Relaxed surfaces of PtRe2W6C7 (R-3m)

Miller indices refer to the conventional cell with roughly a = 2.9 Å, c = 144.8 Å. A slab's termination, or an adsorbate's site, needn't be the most stable one. Unless it was free, the lattice is the bulk crystal's, which may come from another functional.

A (0001) slab (14 C, 2 Pt, 4 Re and 12 W atoms), relaxed in r2SCAN:
32
Lattice="2.8945 0 0 -1.4472 2.5067 0 0 0 60.7069" pbc="T T F"
Pt 0 0 7.366
Re 1.447 0.836 9.478
C 0 0 10.795
W 1.447 0.836 12.268
C 0 0 13.669
W 1.447 0.836 15.109
C 0 0 16.519
W 1.447 0.836 17.947
C 0 0 19.367
W 1.447 0.836 20.785
C 0 0 22.213
W 1.447 0.836 23.625
C 0 0 25.064
W 1.447 0.836 26.47
C 0 0 27.928
Re 1.447 0.836 29.277
Re 0 0 31.43
C 1.447 0.836 32.779
W 0 0 34.237
C 1.447 0.836 35.643
W 0 0 37.081
C 1.447 0.836 38.494
W 0 0 39.921
C 1.447 0.836 41.34
W 0 0 42.759
C 1.447 0.836 44.188
W 0 0 45.598
C 1.447 0.836 47.038
W 0 0 48.439
C 1.447 0.836 49.912
Re 0 0 51.229
Pt 1.447 0.836 53.341

A (0001) slab with Pt2 beyond the crystal's formula (14 C, 4 Pt, 4 Re and 12 W atoms), relaxed in r2SCAN:
34
Lattice="2.8945 0 0 -1.4472 2.5067 0 0 0 65.3783" pbc="T T F"
Pt 0 0 7.508
Pt 1.447 0.836 9.754
Re 0 1.671 11.816
C 1.447 0.836 13.14
W 0 1.671 14.606
C 1.447 0.836 16.004
W 0 1.671 17.447
C 1.447 0.836 18.856
W 0 1.671 20.285
C 1.447 0.836 21.703
W 0 1.671 23.123
C 1.447 0.836 24.55
W 0 1.671 25.963
C 1.447 0.836 27.4
W 0 1.671 28.807
C 1.447 0.836 30.264
Re 0 1.671 31.613
Re 1.447 0.836 33.765
C 0 1.671 35.114
W 1.447 0.836 36.572
C 0 1.671 37.978
W 1.447 0.836 39.416
C 0 1.671 40.828
W 1.447 0.836 42.255
C 0 1.671 43.675
W 1.447 0.836 45.093
C 0 1.671 46.523
W 1.447 0.836 47.931
C 0 1.671 49.374
W 1.447 0.836 50.772
C 0 1.671 52.239
Re 1.447 0.836 53.562
Pt 0 1.671 55.624
Pt 0 0 57.87
